Relaxed structures: amorphous SiO2/HfO2 with an oxide layer of 50% Nb and 50% Sr

Each slab has the added oxide between SiO2 below and HfO2 above. Learned potentials melted, quenched and relaxed it. DFT then relaxed only its middle, for up to 12 steps.

A slab (Hf24Nb4O110Si24Sr4), relaxed in r2SCAN:
166
Lattice="10.5 0 0 0 10.5 0 0 0 29" pbc="T T F"
O 3.696 0.195 5.043
O 1.957 2.213 5.081
O 0.95 10.071 5.13
O 6.264 9.827 5.244
O 7.103 7.134 5.417
O 8.821 9.131 5.426
Si 2.177 0.62 5.503
O 6.562 4.452 5.511
O 9.173 5.46 5.507
O 1.336 4.87 5.597
O 0.394 7.495 5.758
Si 5.102 0.3 5.9
Si 2.313 3.588 5.947
O 3.919 3.954 5.856
Si 7.304 8.705 5.872
Si 10.387 9.056 5.914
O 5.554 1.892 6.02
Si 7.601 5.665 5.954
Si 0.138 5.901 6.108
Si 5.445 3.518 6.314
O 2.238 0.575 7.112
O 4.855 10.169 7.384
O 2.057 3.175 7.495
O 6.982 8.707 7.485
O 10.259 9.547 7.457
O 7.612 5.646 7.576
O 0.058 5.784 7.722
O 5.776 3.847 7.904
Si 1.889 1.726 8.179
Si 5.565 8.991 8.25
O 4.657 7.613 8.289
O 0.335 1.472 8.576
Si 6.919 4.729 8.708
O 1.976 7.209 8.766
Si 10.296 10.442 8.785
Si 0.81 6.105 9.139
Si 3.35 7.908 9.267
O 2.888 1.621 9.413
O 7.971 3.738 9.439
O 3.338 9.518 9.47
O 8.903 0.225 9.58
O 6.091 9.218 9.754
O 0.696 9.588 9.835
O 1.56 4.827 9.856
O 6.09 5.492 9.893
O 10.237 6.633 10.236
Si 3.447 0.423 10.367
O 3.61 7.336 10.768
O 7.9 7.542 10.815
O 4.83 0.743 10.991
Si 8.004 3.61 11.058
O 3.918 4.343 11.051
Si 6.889 8.789 11.06
Si 8.836 0.561 11.17
Si 5.426 4.874 11.243
Si 2.307 4.564 11.283
Si 9.111 6.589 11.437
Si 1.023 9.825 11.407
O 2.294 0.29 11.549
O 8.597 2.149 11.472
O 6.438 3.607 11.634
O 8.701 4.966 11.609
O 7.64 10.109 11.707
O 10.154 0.005 11.982
Si 2.706 7.366 12.115
O 1.476 8.434 12.134
O 1.773 3.321 12.154
O 2.051 5.894 12.213
O 5.94 8.441 12.321
O 5.497 5.848 12.516
O 9.451 7.159 12.878
Sr 5.383 1.59 13.006
Si 5.308 7.287 13.284
O 3.703 7.595 13.363
Nb 1.532 2.978 14.077
O 0.049 1.822 14.161
Sr 8.103 8.878 14.155
O 3.266 2.013 14.258
O 6.979 0.553 14.383
O 1.124 4.609 14.567
O 6.134 7.279 14.629
Sr 0.524 6.868 14.861
O 4.61 10.354 15.644
O 1.575 0.058 15.751
Nb 3.15 0.956 15.919
Sr 7.252 5.658 15.901
Nb 10.216 1.216 15.988
O 8.959 10.408 16.02
O 8.855 7.429 16.079
Hf 6.46 0.596 16.199
O 1.686 2.56 16.189
O 5.364 2.288 16.32
O 9.054 2.645 16.305
O 2.069 7.714 16.257
O 6.525 9.518 17.673
O 3.339 1.321 17.876
O 7.129 4.128 17.914
O 0.081 1.396 18.003
O 7.184 1.528 18.034
O 0.142 6.657 18.006
O 6.959 6.938 18.035
Hf 9.069 7.942 17.997
O 0.18 9.191 17.98
O 0.099 3.948 18.125
O 3.628 3.919 18.052
O 3.983 6.75 18.055
Hf 1.907 8.018 18.068
O 3.721 9.208 18.106
Hf 1.838 2.886 18.309
Hf 5.409 2.935 18.273
Hf 8.859 2.887 18.376
Nb 5.301 8.129 18.507
O 8.705 9.534 19.44
Hf 0.073 0.049 19.539
Hf 7.08 0.172 19.547
Hf 3.514 0.145 19.586
Hf 0.143 5.425 19.573
Hf 3.62 5.415 19.553
Hf 7.146 5.522 19.56
O 1.894 4.311 19.808
O 8.812 4.337 19.824
O 5.426 4.392 19.782
O 1.844 9.576 19.793
O 5.287 1.595 19.863
O 1.944 6.804 19.923
O 8.871 6.861 19.904
O 5.378 9.489 19.941
O 1.861 1.61 19.968
O 8.859 1.556 19.999
O 5.425 6.921 20.064
O 0.114 0.465 21.66
O 3.611 0.465 21.659
O 7.116 0.466 21.659
O 0.116 5.714 21.658
O 3.619 5.716 21.659
O 7.12 5.715 21.655
O 0.119 2.993 21.857
O 3.619 2.993 21.859
O 7.121 2.994 21.856
O 0.119 8.243 21.853
O 3.618 8.244 21.853
O 7.117 8.243 21.85
Hf 1.868 1.881 22.145
Hf 5.371 1.883 22.143
Hf 8.869 1.881 22.145
Hf 1.868 7.132 22.14
Hf 5.367 7.132 22.139
Hf 8.868 7.131 22.138
Hf 0.119 4.467 23.245
Hf 3.62 4.467 23.245
Hf 7.121 4.471 23.243
Hf 0.116 9.718 23.243
Hf 3.617 9.719 23.243
Hf 7.117 9.716 23.242
O 1.865 0.513 23.617
O 5.365 0.514 23.615
O 8.866 0.514 23.62
O 1.869 5.762 23.613
O 5.371 5.764 23.612
O 8.868 5.766 23.616
O 1.868 3.321 23.673
O 5.372 3.323 23.67
O 8.869 3.324 23.67
O 1.867 8.572 23.665
O 5.368 8.572 23.666
O 8.865 8.573 23.662

A slab (Hf24Nb4O110Si24Sr4), relaxed in r2SCAN:
166
Lattice="10.5 0 0 0 10.5 0 0 0 30" pbc="T T F"
O 8.274 3.358 5.471
O 6.327 1.685 5.552
O 5.627 4.313 5.786
O 10.084 5.055 5.88
O 4.597 10.316 5.912
O 1.891 0.118 6.011
Si 6.782 3.162 6.042
O 0.167 2.249 6.185
Si 9.652 3.538 6.327
O 1.067 7.062 6.333
O 9.786 10.264 6.312
O 9.02 7.674 6.352
O 7.184 9.766 6.414
Si 5.993 0.391 6.48
O 3.303 5.57 6.627
O 3.271 8.268 6.552
Si 3.222 9.884 6.632
Si 0.534 0.724 6.714
Si 10.114 6.482 6.69
Si 8.67 9.215 6.843
Si 2.508 6.942 7.044
Si 4.653 4.762 7.052
O 6.888 3.154 7.671
O 4.352 3.371 7.888
O 9.363 3.619 7.91
O 5.704 0.952 8.004
O 5.41 5.811 8.018
O 3.261 10.345 8.184
O 0.81 0.624 8.344
O 9.987 6.098 8.282
Si 5.638 2.513 8.477
O 8.748 9.251 8.464
O 2.224 7.022 8.637
Si 9.175 4.836 8.948
O 6.569 7.898 8.962
Si 2.168 0.381 9.234
O 7.698 5.417 9.213
Si 6.348 6.304 9.217
O 2.988 1.757 9.696
Si 7.779 8.707 9.662
O 5.535 2.555 10.069
O 1.337 4.971 10.083
Si 1.86 6.501 10.137
Sr 9.587 1.169 10.43
O 9.443 4.21 10.418
O 7.355 10.003 10.49
Si 3.919 2.664 10.641
O 3.746 4.252 10.631
O 5.681 6.007 10.64
O 0.612 7.378 10.616
O 8.556 7.687 10.618
O 1.749 10.211 10.62
O 0.803 2.541 11.112
Si 0.469 4.06 11.127
O 3.134 6.63 11.143
Si 4.321 5.552 11.467
Si 9.892 7.89 11.524
O 10.092 9.508 11.688
Si 7.054 0.069 12.023
O 7.793 1.485 11.976
O 5.441 0.096 12.145
Sr 6.893 3.682 12.131
O 4.081 2.286 12.176
Si 1.171 9.863 12.167
O 0.354 4.799 12.567
O 1.796 8.591 12.794
O 4.853 5.23 12.921
O 9.659 7.091 12.883
Si 4.666 1.117 13.144
O 7.606 9.507 13.116
O 0.944 0.62 13.196
Si 9.755 5.574 13.513
O 8.332 4.87 13.591
O 3.397 0.454 13.824
O 5.711 1.768 14.172
Sr 2.101 7.367 14.676
Si 7.569 9.107 14.688
O 4.214 8.474 14.829
Nb 1.853 0.852 14.897
O 0.012 5.828 14.94
O 6.849 7.703 15.048
Sr 6.324 5.247 15.123
O 9.026 9.199 15.335
O 2.082 2.693 15.42
O 6.487 10.057 15.514
O 1.619 9.596 15.637
O 4.739 3.348 15.912
O 0.122 1.033 16.104
Hf 5.704 1.427 16.221
Nb 5.266 8.455 16.207
O 3.522 0.845 16.361
O 7.488 2.181 16.483
Hf 10.38 9.585 16.71
O 10.302 3.728 16.811
Nb 9.905 5.543 16.824
O 8.169 5.559 16.771
O 5.293 6.614 16.794
Nb 3.209 3.089 16.93
O 0.166 7.493 17.097
Hf 9.238 2.076 17.296
O 2.941 4.857 17.448
O 3.547 8.285 17.421
O 5.39 9.998 17.751
Hf 3.094 10.215 18.042
O 4.873 2.299 18.062
O 9.172 0.046 18.168
O 2.236 1.934 18.399
Hf 4.011 6.441 18.375
O 1.251 9.456 18.36
O 10.286 5.69 18.84
O 8.888 2.944 19
Hf 0.744 7.543 19.098
O 5.19 4.967 19.315
O 2.445 6.865 19.532
O 5.253 7.612 19.678
Hf 5.526 2.849 19.847
Hf 5.726 9.842 19.802
O 6.535 1.126 19.922
O 3.767 10.269 19.913
O 7.997 6.221 20.003
Hf 9.129 4.523 20.124
Hf 9.242 10.233 20.215
Hf 1.757 2.181 20.322
O 0.279 0.93 20.489
Hf 6.213 6.089 20.576
O 10.392 8.642 20.558
O 3.738 2.941 20.72
O 0.458 3.641 20.711
O 7.15 3.875 20.745
O 7.452 9.125 20.664
O 2.058 4.962 22.344
O 5.56 4.966 22.345
O 9.051 4.966 22.346
O 2.058 10.211 22.339
O 5.559 10.214 22.341
O 9.05 10.215 22.34
O 2.061 2.435 22.535
O 5.563 2.438 22.541
O 9.061 2.439 22.538
O 2.061 7.685 22.537
O 5.561 7.687 22.541
O 9.059 7.688 22.539
Hf 0.311 3.551 22.827
Hf 3.811 3.551 22.826
Hf 7.311 3.555 22.829
Hf 0.311 8.799 22.823
Hf 3.812 8.8 22.824
Hf 7.31 8.805 22.826
Hf 2.061 0.963 23.922
Hf 5.562 0.965 23.926
Hf 9.06 0.966 23.925
Hf 2.061 6.214 23.927
Hf 5.562 6.215 23.93
Hf 9.059 6.216 23.93
O 0.309 4.92 24.298
O 3.811 4.92 24.3
O 7.308 4.922 24.308
O 0.308 10.17 24.292
O 3.81 10.169 24.295
O 7.309 10.171 24.302
O 0.312 2.111 24.351
O 3.81 2.11 24.352
O 7.312 2.112 24.353
O 0.311 7.362 24.352
O 3.81 7.362 24.354
O 7.312 7.364 24.355

A slab (Hf24Nb4O110Si24Sr4), relaxed in r2SCAN:
166
Lattice="10.5 0 0 0 10.5 0 0 0 30" pbc="T T F"
O 10.432 10.447 5.288
O 2.629 0.649 5.389
O 0.204 5.222 5.386
O 7.85 9.579 5.412
O 2.8 4.302 5.506
O 0.784 2.546 5.567
O 5.471 4.987 5.618
O 8.093 5.905 5.577
O 9.876 7.841 5.74
O 6.049 7.687 5.771
O 5.212 10.276 5.785
Si 1.084 0.961 5.87
Si 1.238 4.073 5.967
Si 9.383 9.387 5.981
O 4.524 2.376 6.101
Si 6.55 6.152 6.084
Si 9.622 6.257 6.087
Si 4.257 4.004 6.201
Si 6.425 9.243 6.169
Si 4.026 0.804 6.258
O 1.032 0.646 7.457
O 1.184 4.244 7.579
O 9.28 9.691 7.587
O 6.723 6.075 7.679
O 9.85 6.064 7.705
O 3.598 0.367 7.791
O 4.113 4.438 7.758
O 6.734 9.429 7.771
Si 8.024 10.09 8.535
Si 2.177 0.593 8.58
O 7.815 1.216 8.625
Si 0.467 5.274 8.599
O 5.628 2.714 8.905
Si 4.726 4.032 9.189
Si 6.464 6.393 9.21
O 5.52 7.694 9.339
O 2.189 1.985 9.399
O 1.675 5.95 9.412
Si 6.928 2.107 9.632
O 10.073 4.467 9.68
O 1.873 9.942 9.666
O 5.646 5.16 9.838
O 8.078 9.526 10.04
O 7.739 6.562 10.206
O 7.831 3.277 10.274
O 3.647 3.82 10.376
O 6.297 1.141 10.748
Si 9.376 3.464 10.703
O 10.122 2.004 10.85
Si 2.777 2.537 10.786
O 3.47 7.233 10.84
O 0.868 7.816 10.846
Si 4.86 7.994 10.781
Si 1.971 6.604 10.886
O 4.679 9.577 10.943
Si 1.236 9.384 11.053
O 10.26 9.975 11.397
Si 5.048 0.509 11.508
O 3.727 1.419 11.479
Si 8.721 9.604 11.525
Si 7.475 6.937 11.78
O 5.939 7.489 11.91
O 1.781 2.907 11.989
O 8.558 8.101 12.181
O 9.747 3.821 12.288
O 1.781 5.867 12.269
Si 0.224 2.452 12.355
O 2.071 9.497 12.389
O 8.029 0.119 12.549
O 7.711 5.698 12.76
O 5.478 0.502 13.082
O 7.263 2.58 13.168
Si 7.019 1.02 13.443
O 0.265 1.529 13.623
Sr 0.475 7.708 13.553
Sr 2.772 0.495 14.025
Nb 7.262 4.353 14.084
Sr 3.096 4.87 14.07
O 5.498 4.298 14.261
O 7.221 0.712 15.006
O 2.619 2.745 15.127
O 1.511 6.315 15.234
O 8.557 3.629 15.334
O 2.291 8.942 15.449
O 9.646 8.934 15.402
Sr 9.564 1.414 15.725
O 7.27 5.678 15.671
O 5.88 8.654 15.941
O 4.273 0.935 16.179
O 4.038 6.555 16.237
Nb 2.327 7.439 16.418
Hf 6.057 10.478 16.475
Hf 5.972 6.807 16.745
Nb 2.922 2.223 16.839
Nb 9.427 8.657 17.147
O 1.151 1.648 17.163
Hf 8.156 4.338 17.242
O 0.485 7.42 17.446
O 7.818 2.374 17.466
O 8.051 10.109 17.514
O 7.964 7.383 17.563
O 3.051 3.931 17.662
O 10.095 4.418 17.942
O 6.256 5.015 17.968
O 0.159 9.892 18.076
O 5.821 0.604 18.384
O 2.745 7.951 18.468
O 5.675 7.916 18.584
O 3.06 1.181 18.759
Hf 7.8 1.129 19.016
Hf 1.08 0.869 19.111
Hf 0.881 7.932 19.439
O 9.721 1.802 19.487
O 8.126 4.144 19.49
Hf 2.888 4.492 19.549
Hf 7.502 7.944 19.544
O 9.437 8.025 19.484
Hf 10.006 3.83 19.786
O 4.312 5.826 19.809
Hf 6.105 4.359 19.908
Hf 4.212 7.922 19.884
Hf 4.745 1.145 19.965
O 4.294 3.194 20.035
O 1.468 6.051 20.133
O 6.604 2.268 20.15
O 1.484 2.929 20.154
O 1.426 9.701 20.305
O 7.314 9.838 20.319
O 4.29 9.787 20.447
O 7.109 6.243 20.468
O 5.401 7.865 21.718
O 0.093 4.483 21.808
O 5.447 4.641 21.908
O 0.246 0.951 22.011
O 0.22 7.866 21.957
O 2.661 7.985 21.994
O 2.679 0.867 22.139
O 5.473 1.02 22.051
O 2.739 4.524 22.053
Hf 1.839 2.731 22.281
O 7.934 4.224 22.343
Hf 1.632 6.186 22.299
Hf 6.665 9.68 22.287
Hf 1.55 9.682 22.364
Hf 6.875 6.05 22.47
O 7.91 8.076 22.514
O 7.984 0.592 22.939
Hf 6.786 2.529 23.429
Hf 4.149 7.958 23.408
Hf 9.513 4.41 23.527
Hf 4.268 4.659 23.562
Hf 9.571 7.751 23.565
Hf 4.201 0.772 23.661
Hf 9.746 1.072 23.66
O 3.425 2.736 23.731
O 0.509 2.735 23.806
O 5.497 6.488 23.844
O 0.319 6.162 23.869
O 3.005 6.276 23.898
O 5.444 9.495 23.857
O 8.379 6.102 23.988
O 2.894 9.619 23.97
O 10.417 9.646 24.013
O 5.957 4.015 24.349
O 8.596 2.682 24.369
O 5.726 1.462 24.669

A slab (Hf24Nb4O110Si24Sr4), relaxed in r2SCAN:
166
Lattice="10.5 0 0 0 10.5 0 0 0 30" pbc="T T F"
O 8.019 7.15 5.488
O 6.321 9.27 5.593
O 5.318 6.712 5.74
O 8.17 0.663 5.943
O 4.869 4.063 5.881
O 5.598 1.404 6.115
O 0.346 6.641 6.135
Si 6.573 7.713 6.066
O 3.066 2.214 6.293
Si 6.651 0.181 6.38
O 2.818 5.676 6.386
O 0.367 1.914 6.531
Si 4.449 5.534 6.481
Si 9.285 6.987 6.527
Si 4.62 2.615 6.613
O 8.524 3.012 6.712
Si 9.27 1.555 6.808
O 1.88 10.378 6.858
Si 1.857 1.486 7.09
Si 1.638 6.504 7.137
O 9.398 8.479 7.179
O 8.886 5.684 7.409
O 2.342 7.92 7.457
O 6.735 7.722 7.686
Si 8.494 4.187 7.825
O 6.513 10.289 7.978
O 9.37 0.597 8.132
O 4.791 5.529 8.076
Si 1.972 9.331 8.092
O 4.869 2.918 8.214
Si 9.541 9.507 8.435
O 7.057 4.287 8.525
O 1.124 5.967 8.603
O 2.27 1.735 8.678
Si 6.81 8.898 8.796
O 9.59 3.572 8.853
Si 5.484 4.293 8.87
O 0.569 9.319 8.928
O 3.149 9.835 9.084
O 8.336 8.952 9.378
Si 3.027 0.823 9.867
O 5.901 9.03 10.112
O 4.636 1.004 10.232
Si 0.829 5.974 10.251
Si 9.494 3.565 10.454
O 5.434 4.338 10.451
O 10.309 7.111 10.622
O 9.58 2.04 10.938
O 0.302 4.478 10.87
Si 5.642 10.452 10.966
O 8.105 4.139 11.068
O 2.191 6.337 11.139
O 2.133 0.846 11.188
O 7.12 0.616 11.258
Si 6.614 4.521 11.548
O 9.547 9.986 11.475
Si 8.717 0.812 11.727
Sr 1.224 9.128 11.694
O 6.662 6.09 11.945
Sr 8.587 7.865 12.002
O 4.792 9.836 12.202
O 3.642 4.785 12.612
Si 2.819 6.188 12.646
O 6.067 3.743 12.856
O 3.593 7.634 12.941
Sr 0.864 2.398 12.995
O 8.937 1.351 13.202
O 6.286 8.055 13.385
Si 4.784 8.724 13.379
Si 6.626 6.466 13.592
Si 4.794 4.339 13.685
O 10.377 7.971 13.726
O 5.833 1.386 13.821
O 1.731 5.964 13.822
O 5.316 5.786 14.242
O 8.038 6.154 14.164
O 0.448 0.407 14.424
O 4.72 9.454 14.803
Si 9.401 1.125 14.888
O 4.218 3.556 14.943
O 9.696 2.731 15.005
O 8.042 0.149 15.122
Nb 0.731 7.126 15.054
Nb 6.141 0.377 15.164
O 1.673 8.614 15.74
Sr 8.361 4.453 15.988
Nb 1.223 10.435 16.196
O 10.097 6.391 16.28
O 2.63 1.009 16.395
O 9.959 0.741 16.56
O 5.998 1.503 16.616
O 3.04 5.716 16.645
Nb 4.356 4.438 16.733
O 6.035 5.19 16.743
O 4.058 2.95 17.953
O 1.157 10.331 18.197
O 8.127 2.484 18.252
O 8.197 5.18 18.346
O 1.075 7.695 18.346
O 4.591 7.728 18.321
O 8.037 7.658 18.331
O 1.011 2.37 18.419
O 8.029 10.445 18.428
O 4.569 0.192 18.504
O 1.024 5.195 18.482
Hf 6.441 1.187 18.6
Hf 2.784 1.306 18.623
O 4.519 5.29 18.646
Hf 9.746 1.284 18.651
Hf 2.754 6.521 18.701
Hf 6.324 6.525 18.69
Hf 9.847 6.515 18.669
O 6.185 2.742 19.882
Hf 1.014 3.819 19.919
Hf 8.065 3.872 19.865
Hf 1.074 9.073 19.901
Hf 4.568 9.13 19.858
Hf 8.049 9.05 19.894
Hf 4.472 3.839 19.995
O 9.817 7.958 20.131
O 2.836 2.669 20.171
O 9.749 2.722 20.164
O 2.827 7.985 20.153
O 6.297 7.968 20.151
O 2.712 0.012 20.29
O 6.39 5.263 20.332
O 9.885 10.498 20.271
O 2.753 5.243 20.379
O 9.778 5.256 20.357
O 6.332 10.483 20.351
O 1.052 4.101 22.022
O 4.548 4.102 22.025
O 8.057 4.104 22.024
O 1.048 9.352 22.017
O 4.557 9.353 22.018
O 8.052 9.354 22.017
O 1.056 1.38 22.205
O 4.551 1.381 22.21
O 8.053 1.38 22.211
O 1.053 6.626 22.215
O 4.553 6.628 22.213
O 8.051 6.629 22.213
Hf 2.802 0.262 22.496
Hf 6.302 0.263 22.499
Hf 9.804 0.261 22.497
Hf 2.802 5.509 22.507
Hf 6.301 5.512 22.504
Hf 9.802 5.51 22.507
Hf 1.055 2.845 23.603
Hf 4.551 2.845 23.606
Hf 8.055 2.845 23.604
Hf 1.052 8.096 23.602
Hf 4.553 8.097 23.601
Hf 8.052 8.1 23.602
O 2.802 1.692 24.031
O 6.302 1.698 24.027
O 9.806 1.696 24.024
O 2.798 4.136 23.981
O 6.303 4.139 23.975
O 9.807 4.138 23.982
O 2.805 6.946 24.033
O 6.301 6.949 24.031
O 9.8 6.948 24.03
O 2.8 9.386 23.964
O 6.304 9.392 23.973
O 9.801 9.39 23.972

A slab (Hf24Nb4O110Si24Sr4), relaxed in r2SCAN:
166
Lattice="10.5 0 0 0 10.5 0 0 0 30" pbc="T T F"
O 5.676 0.878 5.41
O 5.989 3.707 5.542
O 4.788 8.552 5.626
O 7.83 5.786 5.817
O 5.156 6.067 6.172
Si 5.198 10.013 6.229
Si 5.959 2.256 6.292
Si 6.423 5.077 6.318
O -0.001 6.681 6.265
O 2.629 6.923 6.304
Si 4.192 7.309 6.532
O 2.158 2.069 6.686
O 1.403 4.589 6.681
Si 8.938 6.659 6.672
O 8.448 8.192 6.665
O 8.978 0.225 6.9
O 7.445 2.252 6.915
O 3.774 10.405 6.898
Si 1.363 6.176 7.005
O 10.113 2.678 7.208
O 6.44 9.789 7.25
O 4.737 2.256 7.392
Si 1.163 3.161 7.368
Si 3.377 1.341 7.482
Si 8.837 1.728 7.513
Si 8.029 9.513 7.458
O 6.666 4.734 7.912
O 4.245 7.67 8.129
O 8.926 6.031 8.183
O 1.363 6.406 8.632
O 6.693 7.176 8.753
O 1.645 3.34 8.924
Si 7.486 5.762 8.866
O 2.813 1.052 8.979
O 8.643 1.626 9.12
O 8.263 9.516 9.068
Si 5.213 7.354 9.37
Si 2.364 2.309 9.921
Si 8.387 0.264 10.038
Si 1.024 6.925 10.136
O 0.684 8.527 10.239
O 5.341 8.731 10.232
O 4.705 6.102 10.261
O 7.789 5.209 10.367
O 3.728 2.853 10.623
O 10.291 6.06 10.713
O 6.936 0.35 10.849
O 9.642 0.09 11.009
O 1.216 2.068 11.013
O 2.309 6.72 11.081
Si 6.158 9.441 11.434
Si 9.045 5.402 11.502
Si 0.258 9.484 11.495
Si 3.739 6.223 11.607
Sr 7.29 2.747 11.705
O 7.46 8.586 11.852
Si 3.897 3.17 12.225
O 9.254 4.007 12.203
O 1.466 10.33 12.167
O 3.51 4.773 12.349
Si 1.407 1.449 12.503
O 4.547 7.16 12.62
O 10.041 8.551 12.588
O 8.533 6.421 12.665
O 5.128 9.669 12.651
O 5.311 3.048 12.902
Si 8.551 8.018 12.905
O 2.889 2.098 12.951
O 0.516 1.811 13.739
O 7.78 1.748 13.808
Si 4.435 8.599 13.764
O 2.86 8.037 14.025
O 8.236 8.432 14.406
Sr 4.941 5.468 14.613
O 5.692 7.861 14.642
Sr 9.559 3.436 14.652
O 6.848 4.139 14.896
O 4.119 9.835 14.961
Nb 6.672 2.33 15.147
O 2.545 5.608 15.315
Sr 2.481 1.453 15.389
Si 7.024 8.394 15.484
O 5.067 1.473 15.767
Nb 2.19 8.281 15.82
O 1.409 9.847 15.856
O 6.684 9.881 16.035
O 7.761 2.3 16.629
O 0.805 3.337 16.624
O 3.744 3.523 16.611
O 0.871 7.268 16.743
O 7.345 7.407 16.677
Nb 4.887 10.212 16.727
Nb 2.29 4.617 16.788
O 3.848 8.27 16.844
O 3.397 0.65 17.586
O 2.729 5.86 18.209
O 5.848 1.067 18.317
O 5.58 9.057 18.416
O 9.28 1.22 18.519
O 5.807 3.616 18.546
O 9.178 3.756 18.517
O 9.181 6.426 18.511
O 9.227 8.944 18.503
Hf 4.181 2.379 18.646
O 5.711 6.442 18.569
Hf 7.543 2.361 18.712
Hf 0.299 2.567 18.66
O 2.271 3.318 18.71
Hf 7.5 7.548 18.7
Hf 0.317 7.664 18.678
O 2.197 8.615 18.751
Hf 4.041 7.56 18.864
O 0.846 0.894 19.751
Hf 9.221 5.064 20.049
O 0.66 6.114 20.002
Hf 5.794 10.302 20.047
Hf 9.275 10.28 19.979
O 3.966 0.905 20.116
Hf 2.337 4.897 20.09
Hf 5.772 5.01 20.054
Hf 2.319 10.123 20.077
O 7.501 0.927 20.24
O 7.487 6.162 20.293
O 3.946 6.135 20.384
O 7.455 8.896 20.396
O 0.424 3.601 20.464
O 4.076 3.583 20.461
O 7.526 3.633 20.48
O 0.421 8.929 20.512
O 4.101 8.852 20.511
O 2.259 4.762 22.154
O 5.757 4.765 22.154
O 9.25 4.766 22.155
O 2.258 10.012 22.155
O 5.758 10.016 22.156
O 9.251 10.017 22.156
O 2.263 2.236 22.346
O 2.264 7.487 22.347
O 5.763 2.239 22.352
O 9.262 2.241 22.352
O 5.764 7.49 22.352
O 9.261 7.491 22.352
Hf 0.513 3.353 22.638
Hf 4.013 3.354 22.639
Hf 7.511 3.356 22.641
Hf 0.513 8.603 22.639
Hf 4.014 8.603 22.64
Hf 7.512 8.606 22.643
Hf 2.263 0.767 23.738
Hf 5.763 0.768 23.741
Hf 9.262 0.77 23.741
Hf 2.263 6.016 23.737
Hf 5.763 6.017 23.74
Hf 9.262 6.019 23.74
O 0.509 4.724 24.107
O 4.012 4.723 24.11
O 7.508 4.726 24.113
O 0.509 9.974 24.108
O 4.013 9.974 24.111
O 7.508 9.977 24.116
O 0.515 1.915 24.165
O 4.011 1.915 24.166
O 7.514 1.919 24.167
O 0.515 7.165 24.164
O 4.012 7.165 24.166
O 7.514 7.168 24.168
